Relaxed point defects in S3Sr5Te2 (P-3m1)

Each is one defect in a periodic cell, named by the atoms that it adds and removes. Nearby atoms may have rearranged, and its site needn't be the most stable one. Unless it was free, the lattice is the bulk crystal's, which may come from another functional.

One S vacancy (S20Sr35Te14), relaxed in r2SCAN+rVV10:
69
Lattice="-8.8193 -7.6377 0 11.0241 -3.8189 0 0 0 18.4043" pbc="T T T"
S -4.409 -7.637 0.003
S -2.205 -3.819 0.005
S 2.204 -3.819 0.003
S 6.615 -3.819 0.003
Sr -2.205 -8.91 1.688
Sr 2.205 -8.911 1.678
Sr -4.407 -5.09 1.687
Sr -0.003 -5.091 1.687
Sr 4.41 -5.093 1.688
Sr 8.82 -5.095 1.687
Sr 2.204 -1.273 1.688
S 0 -10.184 3.369
S -6.615 -6.364 3.369
S -2.205 -6.365 3.371
S 2.205 -6.365 3.369
S 6.614 -6.364 3.371
S 0 -2.546 3.371
S 4.41 -2.546 3.371
Sr -4.411 -7.638 5.053
Sr 0.001 -7.638 5.05
Sr 4.409 -7.638 5.05
Sr -2.205 -3.819 5.054
Sr 2.206 -3.82 5.053
Sr 6.615 -3.818 5.053
Sr 0 0.001 5.05
Te -2.205 -8.909 7.126
Te 2.205 -8.911 7.125
Te -4.41 -5.092 7.126
Te 0.001 -5.092 7.126
Te 4.411 -5.092 7.126
Te 8.819 -5.091 7.126
Te 2.204 -1.274 7.126
Sr -4.413 -7.639 9.2
Sr 0.001 -7.638 9.198
Sr 4.409 -7.639 9.198
Sr -2.205 -3.819 9.197
Sr 2.208 -3.821 9.2
Sr 6.615 -3.815 9.2
Sr 11.024 -3.818 9.198
Te 0.005 -10.181 11.27
Te -6.619 -6.362 11.27
Te -2.211 -6.364 11.271
Te 2.205 -6.37 11.27
Te 6.618 -6.36 11.271
Te 0.002 -2.551 11.271
Te 4.41 -2.546 11.273
Sr -0.026 -7.623 13.341
Sr 4.435 -7.622 13.341
Sr 0 -0.03 13.341
Sr -4.423 -7.637 13.353
Sr -2.205 -3.819 13.352
Sr 2.211 -3.831 13.353
Sr 6.622 -3.808 13.353
S -2.219 -8.905 15.034
S -4.399 -5.092 15.033
S -0.005 -5.082 15.033
S 4.421 -5.082 15.034
S 8.814 -5.101 15.033
S 2.207 -1.288 15.034
Sr -0.023 -10.195 16.731
Sr -6.593 -6.379 16.731
Sr -2.2 -6.363 16.72
Sr 6.614 -6.369 16.72
Sr 2.206 -6.339 16.731
Sr -0.004 -2.543 16.72
Sr 4.41 -2.546 16.72
S 0.001 -7.637 18.402
S 4.409 -7.639 18.402
S 11.023 -3.818 18.402
